Relaxed surfaces of TlBa6Ag3Te14 (P63/mcm)

Miller indices refer to the conventional cell with roughly a = 14.4 Å, c = 9.2 Å. A slab's termination, or an adsorbate's site, needn't be the most stable one. Unless it was free, the lattice is the bulk crystal's, which may come from another functional.

A (10-12) slab (18 Ag, 36 Ba, 84 Te and 6 Tl atoms), relaxed in r2SCAN+rVV10 with the first 74 atoms held:
144
Lattice="14.4073 0 0 0 26.5912 0 0 0 31.219" pbc="T T F"
Ba 5.019 1.487 12.212
Te 12.022 8.704 12.21
Ba 2.185 14.782 12.212
Te 9.589 21.999 12.21
Ba 9.609 1.127 12.344
Ba 12.001 14.423 12.344
Te 9.637 4.693 13.272
Te 3.804 11.736 13.334
Ba 7.425 11.943 13.257
Te 11.974 17.988 13.272
Te 3.4 25.031 13.334
Ba 14.186 25.239 13.257
Tl 0 4.76 13.454
Tl 7.204 18.055 13.454
Te 4.77 4.827 13.637
Te 11.007 11.08 13.575
Te 2.433 18.123 13.637
Te 10.604 24.375 13.575
Ba 0.221 10.872 13.652
Ba 6.983 24.167 13.652
Ba 4.798 8.392 14.564
Ba 2.406 21.688 14.564
Te 2.385 0.816 14.699
Ba 9.388 8.033 14.697
Te 4.819 14.111 14.699
Ba 12.223 21.328 14.697
Te 1.346 7.74 14.804
Ag 13.009 7.826 14.773
Te 5.858 21.036 14.804
Ag 8.602 21.122 14.773
Te 7.204 0.857 14.891
Te 0 14.152 14.891
Te 12.022 0.95 15.064
Te 9.589 14.246 15.064
Ag 2.797 5.553 15.61
Te 6.8 5.553 15.61
Te 11.716 5.553 15.61
Te 0.404 18.849 15.61
Ag 4.407 18.849 15.61
Te 9.895 18.849 15.61
Te 12.022 10.156 16.155
Te 9.589 23.451 16.155
Te 7.204 10.249 16.328
Te 0 23.545 16.328
Ag 13.009 3.28 16.446
Te 1.346 3.366 16.415
Ag 8.602 16.575 16.446
Te 5.858 16.662 16.415
Ba 9.388 3.073 16.522
Te 2.385 10.29 16.52
Ba 12.223 16.369 16.522
Te 4.819 23.586 16.52
Ba 4.798 2.714 16.655
Ba 2.406 16.01 16.655
Te 11.007 0.027 17.644
Ba 0.221 0.234 17.567
Te 4.77 6.279 17.582
Te 10.604 13.322 17.644
Ba 6.983 13.53 17.567
Te 2.433 19.575 17.582
Tl 0 6.346 17.765
Tl 7.204 19.642 17.765
Te 9.637 6.414 17.947
Te 3.4 12.666 17.885
Te 11.974 19.709 17.947
Te 3.804 25.962 17.885
Ba 14.186 12.458 17.962
Ba 7.425 25.754 17.962
Ba 9.609 9.979 18.875
Ba 12.001 23.274 18.875
Te 12.022 2.402 19.009
Ba 5.019 9.619 19.007
Te 9.589 15.698 19.009
Ba 2.185 22.915 19.007
Te 2.444 7.305 8.078
Te 4.76 20.601 8.078
Te 3.488 9.573 9.339
Te 3.716 22.868 9.339
Te 9.579 3.396 9.394
Te 12.032 16.691 9.394
Tl 0.005 3.322 9.515
Tl 7.198 16.617 9.515
Ba 0.021 9.425 9.561
Ba 7.182 22.72 9.561
Te 13.032 6.223 10.302
Te 8.579 19.518 10.302
Ba 4.893 6.578 10.507
Ba 9.663 6.749 10.487
Ba 2.311 19.874 10.507
Ba 11.947 20.045 10.487
Ag 1.366 6.252 10.583
Ag 5.837 19.548 10.583
Te 14.379 12.562 10.714
Te 7.232 25.858 10.714
Te 4.791 12.63 10.898
Te 2.412 25.926 10.898
Te 2.759 3.944 11.19
Te 7.562 4.001 11.205
Te 4.444 17.24 11.19
Te 14.049 17.296 11.205
Ag 11.687 4.014 11.356
Ag 9.924 17.309 11.356
Te 2.412 8.606 11.968
Te 7.237 8.608 12.008
Te 4.791 21.902 11.968
Te 14.374 21.903 12.008
Te 13.024 1.72 12.126
Te 8.587 15.016 12.126
Ag 1.376 1.773 12.185
Ag 5.828 15.068 12.185
Ag 1.354 9.305 19.035
Te 13.016 9.374 18.981
Ag 5.85 22.601 19.035
Te 8.595 22.669 18.981
Te 7.244 2.508 19.202
Te 14.367 15.803 19.202
Te 2.443 2.462 19.276
Te 4.761 15.757 19.276
Te 2.772 7.109 19.871
Ag 11.736 7.104 19.861
Te 4.431 20.405 19.871
Ag 9.875 20.399 19.861
Te 7.579 7.105 19.992
Te 14.032 20.401 19.992
Te 2.409 11.757 20.304
Te 4.794 25.053 20.304
Te 7.236 11.85 20.497
Te 14.375 25.146 20.497
Ag 1.37 4.865 20.61
Ag 5.833 18.16 20.61
Ba 9.69 4.361 20.742
Ba 4.895 4.544 20.709
Ba 11.921 17.657 20.742
Ba 2.309 17.839 20.709
Te 13.043 4.838 20.772
Te 8.568 18.134 20.772
Ba 0.008 1.704 21.655
Ba 7.196 14.999 21.655
Te 9.603 7.717 21.792
Te 12.008 21.012 21.792
Te 3.491 1.529 21.873
Te 3.712 14.824 21.873
Te 2.445 3.804 23.115
Te 4.758 17.099 23.115

A (11-22) slab (18 Ag, 36 Ba, 84 Te and 6 Tl atoms), relaxed in r2SCAN+rVV10 with the first 74 atoms held:
144
Lattice="17.0865 0 0 0 24.9542 0 0 0 30.4257" pbc="T T F"
Ag 9.821 2.422 12.525
Te 5.292 4.131 12.458
Te 5.251 12.477 12.484
Te 5.292 20.823 12.458
Ag 9.821 22.532 12.525
Te 1.233 10.146 12.553
Te 1.233 14.808 12.553
Te 14.004 0 12.813
Te 14.044 8.346 12.787
Te 14.044 16.608 12.787
Te 8.982 12.477 13.059
Ba 0.285 6.809 13.158
Ba 0.285 18.145 13.158
Ba 8.456 5.668 13.395
Ba 8.456 19.287 13.395
Te 16.845 0 13.493
Te 11.824 12.477 13.74
Te 11.783 4.131 13.766
Te 11.783 20.823 13.766
Te 7.508 2.331 14
Ag 16.006 10.055 14.028
Ag 16.006 14.899 14.028
Te 7.508 22.624 14
Te 3.49 0 14.069
Te 3.449 8.346 14.095
Te 3.449 16.608 14.095
Ba 6.8 9.835 14.451
Ba 6.8 15.119 14.451
Ba 15.157 3.025 14.57
Ba 15.157 21.929 14.57
Te 14.916 12.477 14.723
Ag 6.284 0 14.78
Te 14.318 6.588 15.104
Te 14.318 18.366 15.104
Tl 9.877 0 15.213
Te 1.333 4.159 15.213
Te 9.877 8.318 15.213
Tl 1.333 12.477 15.213
Te 9.877 16.636 15.213
Te 1.333 20.795 15.213
Te 5.435 6.588 15.321
Te 5.435 18.366 15.321
Ag 13.47 0 15.645
Te 4.837 12.477 15.702
Ba 4.597 3.025 15.856
Ba 4.597 21.929 15.856
Ba 12.953 9.835 15.975
Ba 12.953 15.119 15.975
Te 16.304 8.346 16.331
Te 16.304 16.608 16.331
Te 16.263 0 16.357
Te 12.246 2.331 16.426
Ag 3.747 10.055 16.397
Ag 3.747 14.899 16.397
Te 12.246 22.624 16.426
Te 7.97 4.131 16.659
Te 7.929 12.477 16.685
Te 7.97 20.823 16.659
Te 2.908 0 16.932
Ba 11.298 5.668 17.03
Ba 11.298 19.287 17.03
Ba 2.382 6.809 17.268
Ba 2.382 18.145 17.268
Te 10.771 12.477 17.366
Te 5.75 0 17.613
Te 5.709 8.346 17.639
Te 5.709 16.608 17.639
Ag 9.932 2.422 17.901
Te 1.433 10.146 17.873
Te 14.502 12.477 17.942
Te 1.433 14.808 17.873
Ag 9.932 22.532 17.901
Te 14.462 4.131 17.968
Te 14.462 20.823 17.968
Ag 8.862 0 8.708
Te 7.434 2.334 8.676
Te 7.434 22.62 8.676
Te 3.187 4.213 8.986
Te 3.159 12.477 8.958
Te 3.187 20.741 8.986
Te 11.586 0 9.116
Ba 6.439 5.481 9.456
Ba 6.439 19.473 9.456
Te 5.841 12.477 9.609
Ag 5.087 2.295 10.117
Ag 5.087 22.66 10.117
Te 9.441 4.034 10.202
Te 9.441 20.92 10.202
Ba 12.932 2.894 10.698
Ba 12.932 22.06 10.698
Ba 4.208 9.576 10.811
Ba 4.208 15.378 10.811
Te 3.798 0 10.971
Te 3.302 5.958 11.142
Te 3.302 18.997 11.142
Tl 7.143 0 11.281
Te 7.369 8.279 11.316
Te 7.369 16.675 11.316
Te 15.946 4.173 11.458
Te 11.425 5.95 11.515
Te 11.425 19.005 11.515
Te 15.946 20.781 11.458
Tl 16.12 12.477 11.686
Te 10.944 0 11.83
Ag 2.458 12.477 11.804
Ba 1.856 2.676 12.041
Ba 1.856 22.278 12.041
Ba 10.592 9.52 12.132
Ba 10.592 15.434 12.132
Ba 9.162 9.52 18.293
Ba 9.162 15.434 18.293
Ba 0.811 2.676 18.385
Ba 0.811 22.278 18.385
Te 8.81 0 18.596
Ag 0.208 12.477 18.621
Tl 3.634 12.477 18.739
Te 8.329 5.95 18.911
Te 8.329 19.005 18.911
Te 3.807 4.173 18.968
Te 3.807 20.781 18.968
Tl 12.61 0 19.145
Te 12.384 8.279 19.11
Te 12.384 16.675 19.11
Te 16.451 5.958 19.284
Te 16.451 18.997 19.284
Te 15.955 0 19.455
Ba 15.546 9.576 19.614
Ba 15.546 15.378 19.614
Ba 6.822 2.894 19.728
Ba 6.822 22.06 19.728
Te 10.312 4.034 20.224
Te 10.312 20.92 20.224
Ag 14.667 2.295 20.309
Ag 14.667 22.66 20.309
Te 13.912 12.477 20.817
Ba 13.315 5.481 20.97
Ba 13.315 19.473 20.97
Te 8.167 0 21.31
Te 16.567 4.213 21.44
Te 16.567 20.741 21.44
Te 16.595 12.477 21.468
Ag 10.892 0 21.718
Te 12.32 2.334 21.75
Te 12.32 22.62 21.75

A (10-12) slab (18 Ag, 36 Ba, 84 Te and 6 Tl atoms), relaxed in r2SCAN+rVV10:
144
Lattice="14.4073 0 0 0 26.5912 0 0 0 28.7305" pbc="T T F"
Te 3.119 5.606 7.709
Te 3.995 19.013 7.703
Te 9.6 0.264 8.24
Te 12.037 13.567 8.224
Tl 14.332 26.568 8.212
Ba 14.295 6.323 8.285
Ba 7.271 19.565 8.274
Te 13.036 3.083 8.855
Te 8.556 16.403 9.047
Te 12.463 23.495 9.169
Ba 4.98 3.311 9.319
Ba 9.653 3.599 9.286
Ba 2.245 16.587 9.297
Ba 11.941 16.874 9.293
Te 9.361 9.865 9.365
Te 7.272 22.66 9.426
Te 14.378 9.379 9.463
Ag 1.234 3.007 9.665
Te 4.752 9.436 9.68
Te 2.425 22.723 9.65
Ag 5.948 16.364 9.807
Te 2.789 0.755 9.878
Te 4.461 14.084 10.022
Te 7.586 0.841 10.074
Ag 11.674 0.966 10.104
Ag 9.934 14.196 10.077
Te 14.042 14.155 10.071
Te 4.718 18.747 10.435
Te 2.416 5.371 10.459
Te 7.211 5.395 10.794
Te 14.394 18.692 10.762
Te 11.999 5.609 10.899
Ba 2.177 11.527 10.928
Ag 5.734 11.791 10.893
Te 8.502 11.984 10.936
Te 9.55 18.809 10.895
Ba 5.057 24.776 10.884
Ag 1.525 25.092 10.899
Ba 12.051 11.3 11.006
Ba 9.635 24.517 10.981
Te 13.165 25.414 11.045
Ba 7.341 8.724 11.94
Ba 14.198 22.009 11.868
Te 3.766 8.526 12.115
Te 3.428 21.797 12.083
Te 9.722 1.598 12.209
Tl 7.045 14.874 12.241
Te 11.851 14.892 12.214
Tl 0.222 1.742 12.264
Te 10.961 7.954 12.263
Te 10.623 21.201 12.3
Te 4.765 1.616 12.386
Ba 0.211 7.761 12.438
Te 2.463 14.907 12.37
Ba 7.03 21.037 12.415
Ba 4.806 5.23 13.333
Ba 2.362 18.475 13.323
Ag 12.989 4.698 13.497
Ba 9.343 4.954 13.473
Ag 8.609 18.002 13.514
Ba 12.262 18.234 13.462
Te 2.437 24.163 13.497
Te 4.782 10.922 13.553
Te 5.849 17.911 13.615
Te 7.185 24.294 13.635
Te 1.338 4.616 13.665
Te 0.023 10.979 13.679
Te 9.62 11.042 13.814
Te 11.967 24.332 13.932
Ag 2.788 2.38 14.365
Te 6.769 2.38 14.365
Te 11.728 2.38 14.365
Te 0.408 15.675 14.365
Ag 4.425 15.675 14.365
Te 9.866 15.675 14.365
Te 11.967 7.018 14.798
Te 9.62 20.309 14.916
Te 1.338 0.144 15.066
Te 7.185 7.057 15.095
Te 5.849 13.44 15.115
Te 0.023 20.372 15.051
Ag 12.989 0.062 15.234
Te 2.437 7.188 15.234
Ag 8.609 13.349 15.216
Te 4.782 20.429 15.178
Ba 12.262 13.117 15.268
Ba 9.343 26.397 15.257
Ba 2.362 12.876 15.408
Ba 4.806 26.121 15.397
Te 4.765 3.144 16.344
Ba 7.03 10.314 16.316
Ba 0.211 23.59 16.293
Te 10.623 10.15 16.431
Te 2.463 16.444 16.361
Tl 0.222 3.018 16.467
Te 9.722 3.162 16.522
Tl 7.045 16.477 16.489
Te 11.851 16.459 16.516
Te 10.961 23.397 16.467
Te 3.428 9.554 16.647
Te 3.766 22.825 16.616
Ba 7.341 22.627 16.791
Ba 14.198 9.342 16.862
Te 13.165 5.937 17.685
Ba 9.635 6.834 17.75
Ba 12.051 20.051 17.725
Ag 1.525 6.259 17.832
Ba 5.057 6.575 17.847
Te 9.55 12.542 17.835
Te 8.502 19.367 17.795
Ag 5.734 19.56 17.838
Ba 2.177 19.824 17.802
Te 11.999 25.742 17.832
Te 7.211 25.956 17.937
Te 14.394 12.659 17.969
Te 4.718 12.604 18.295
Te 2.416 25.98 18.271
Ag 11.674 3.794 18.627
Te 7.586 3.919 18.657
Ag 9.934 17.155 18.654
Te 14.042 17.196 18.66
Te 4.461 17.267 18.709
Te 2.789 4.005 18.852
Ag 5.948 14.987 18.923
Ag 1.234 1.753 19.066
Te 2.425 8.628 19.08
Te 4.752 21.915 19.051
Te 7.272 8.691 19.305
Te 14.378 21.972 19.267
Ba 9.653 1.161 19.444
Ba 4.98 1.449 19.412
Ba 11.941 14.477 19.437
Ba 2.245 14.764 19.433
Te 9.361 21.486 19.366
Te 12.463 7.856 19.562
Te 8.556 14.948 19.683
Te 13.036 1.677 19.875
Ba 14.295 25.028 20.446
Te 9.6 4.496 20.49
Tl 14.332 4.783 20.518
Ba 7.271 11.786 20.457
Te 12.037 17.784 20.507
Te 3.995 12.338 21.027
Te 3.119 25.745 21.021

A (10-11) slab (12 Ag, 24 Ba, 56 Te and 4 Tl atoms), relaxed in r2SCAN+rVV10 with the first 37 atoms held:
96
Lattice="14.4073 0 0 7.2036 15.4938 0 0 0 30.5389" pbc="T T F"
Te 12.022 8.657 12.691
Te 7.204 8.795 12.832
Te 16.792 8.888 13.005
Ba 6.983 12.291 13.11
Te 10.604 12.113 13.241
Ag 2.797 4.085 13.448
Te 6.8 4.085 13.448
Te 11.716 4.085 13.448
Te 17.807 11.55 13.655
Ba 14.186 11.372 13.786
Te 9.589 14.775 13.891
Te 14.407 14.868 14.064
Te 19.226 15.006 14.205
Te 1.346 2.208 14.83
Ag 13.009 2.134 14.884
Ba 9.388 1.957 15.015
Te 4.77 5.331 15.14
Ba 4.798 1.648 15.242
Tl 14.407 5.446 15.297
Ba 9.609 9.244 15.353
Te 9.637 5.561 15.454
Ba 5.019 8.935 15.58
Ag 15.806 8.758 15.71
Te 13.062 8.684 15.765
Te 16.792 11.38 16.39
Te 7.204 11.518 16.53
Te 12.022 11.611 16.704
Ba 7.425 15.014 16.808
Te 18.211 14.836 16.939
Te 7.607 6.808 17.147
Ag 11.61 6.808 17.147
Te 17.098 6.808 17.147
Te 11.007 14.273 17.354
Ba 14.628 14.095 17.485
Te 12.022 2.004 17.59
Te 7.204 2.097 17.763
Te 2.385 2.235 17.903
Te 9.631 0.369 8.139
Tl 14.328 0.355 8.232
Ba 9.792 3.85 8.27
Te 13.183 3.321 8.358
Ba 4.935 3.77 8.419
Te 17.064 6.178 8.767
Ag 15.789 3.818 9.138
Te 7.315 6.069 9.139
Te 12.074 6.247 9.266
Te 18.299 9.303 9.466
Te 2.775 1.395 9.604
Ba 7.386 9.528 9.564
Te 7.58 1.436 9.698
Ag 11.704 1.498 9.86
Ba 14.746 8.683 10.032
Te 11.019 8.862 9.953
Te 19.179 11.793 10.305
Te 14.366 12.069 10.486
Te 9.557 12.352 10.642
Te 20.273 15.044 11.245
Ag 8.622 15.055 11.181
Ba 12.283 14.633 11.251
Ba 16.792 14.287 11.383
Te 9.727 2.726 11.599
Tl 14.376 2.681 11.642
Ba 4.749 6.54 11.637
Te 4.791 2.81 11.753
Ag 12.977 6.012 11.908
Ba 9.417 6.29 11.895
Te 15.655 6.076 12.434
Te 13.06 5.006 18.648
Ba 4.984 4.612 18.719
Ag 15.825 4.871 18.693
Te 9.651 8.121 18.825
Ba 9.558 4.305 18.878
Te 4.7 8.174 18.987
Tl 14.552 8.399 18.984
Ba 19.237 12.102 19.215
Ba 9.363 11.748 19.305
Ag 13.056 11.368 19.419
Te 15.806 11.433 19.388
Te 12.071 14.024 19.94
Te 7.276 14.26 20.114
Te 16.806 14.565 20.386
Ba 14.182 2.053 20.531
Te 3.411 2.044 20.627
Ag 17.142 9.459 20.759
Te 6.869 9.473 20.851
Ba 7.014 1.344 21.05
Te 11.612 9.584 20.953
Te 10.49 1.599 21.169
Te 2.317 4.773 21.345
Te 12.057 4.889 21.324
Te 7.173 4.847 21.469
Ag 13.123 7.41 21.552
Ba 9.464 7.246 22.069
Te 15.735 7.572 22.205
Ba 4.672 7.072 22.322
Te 19.259 10.536 22.451

A (0001) slab (12 Ag, 24 Ba, 56 Te and 4 Tl atoms), relaxed in r2SCAN+rVV10 with the first 54 atoms held:
96
Lattice="14.4073 0 0 -7.2036 12.4771 0 0 0 33.9768" pbc="T T F"
Te 9.637 0 12.298
Te 2.385 4.131 12.298
Te -4.819 8.346 12.298
Tl 0 0 12.493
Te 7.204 4.159 12.493
Te 0 8.318 12.493
Te 4.77 0 12.688
Te -2.385 4.131 12.688
Te 4.819 8.346 12.688
Ag 2.797 0 14.789
Te 6.8 0 14.789
Te 11.716 0 14.789
Te 1.346 2.331 14.789
Ag -1.399 2.422 14.789
Ba 9.388 2.642 14.789
Ba 4.798 3.025 14.789
Ba 0.221 5.668 14.789
Te -3.4 5.889 14.789
Te 3.804 6.588 14.789
Ba 7.425 6.809 14.789
Ba -2.406 9.452 14.789
Ba 2.185 9.835 14.789
Te -5.858 10.146 14.789
Ag 5.805 10.055 14.789
Te 4.77 0 16.891
Te -2.385 4.131 16.891
Te 4.819 8.346 16.891
Tl 0 0 17.086
Te 7.204 4.159 17.086
Te 0 8.318 17.086
Te 9.637 0 17.281
Te 2.385 4.131 17.281
Te -4.819 8.346 17.281
Te 2.691 0 19.382
Te 7.607 0 19.382
Ag 11.61 0 19.382
Te -1.346 2.331 19.382
Ag 1.399 2.422 19.382
Ba 5.019 2.642 19.382
Ba 9.609 3.025 19.382
Ba -0.221 5.668 19.382
Te 3.4 5.889 19.382
Te -3.804 6.588 19.382
Ba 6.983 6.809 19.382
Ba 2.406 9.452 19.382
Ba -2.185 9.835 19.382
Ag -5.805 10.055 19.382
Te 5.858 10.146 19.382
Te 9.637 0 21.484
Te 2.385 4.131 21.484
Te -4.819 8.346 21.484
Tl 0 0 21.679
Te 7.204 4.159 21.679
Te 0 8.318 21.679
Te 7.204 4.159 8.069
Te 0 8.318 8.069
Te 9.585 0 8.213
Te 2.411 4.177 8.213
Te -4.792 8.3 8.213
Tl 0 0 8.39
Ba 5.045 2.696 10.081
Ba 9.55 3.021 10.081
Ba -0.188 5.717 10.081
Ba 7.016 6.76 10.081
Ba 2.347 9.456 10.081
Ba -2.158 9.781 10.081
Te 7.627 0 10.163
Ag 11.641 0 10.198
Ag 1.383 2.395 10.198
Te 3.39 5.872 10.163
Te -3.813 6.605 10.163
Ag -5.821 10.082 10.198
Te 2.769 0 10.291
Te -1.384 2.398 10.291
Te 5.819 10.079 10.291
Te 4.628 0 21.663
Te -2.314 4.008 21.663
Te 4.89 8.47 21.663
Ba 9.594 2.655 23.813
Ba 4.706 2.841 23.813
Ba 0.108 5.496 23.813
Ba 7.311 6.981 23.813
Ba -2.497 9.636 23.813
Ba 2.39 9.822 23.813
Ag 2.726 0 23.858
Ag -1.363 2.361 23.858
Ag 5.84 10.116 23.858
Te 6.975 0 24.022
Te 11.658 0 24.031
Te 1.375 2.381 24.031
Te -3.487 6.04 24.022
Te 3.716 6.437 24.022
Te -5.829 10.096 24.031
Te 4.874 0 25.878
Te -2.437 4.221 25.878
Te 4.767 8.256 25.878
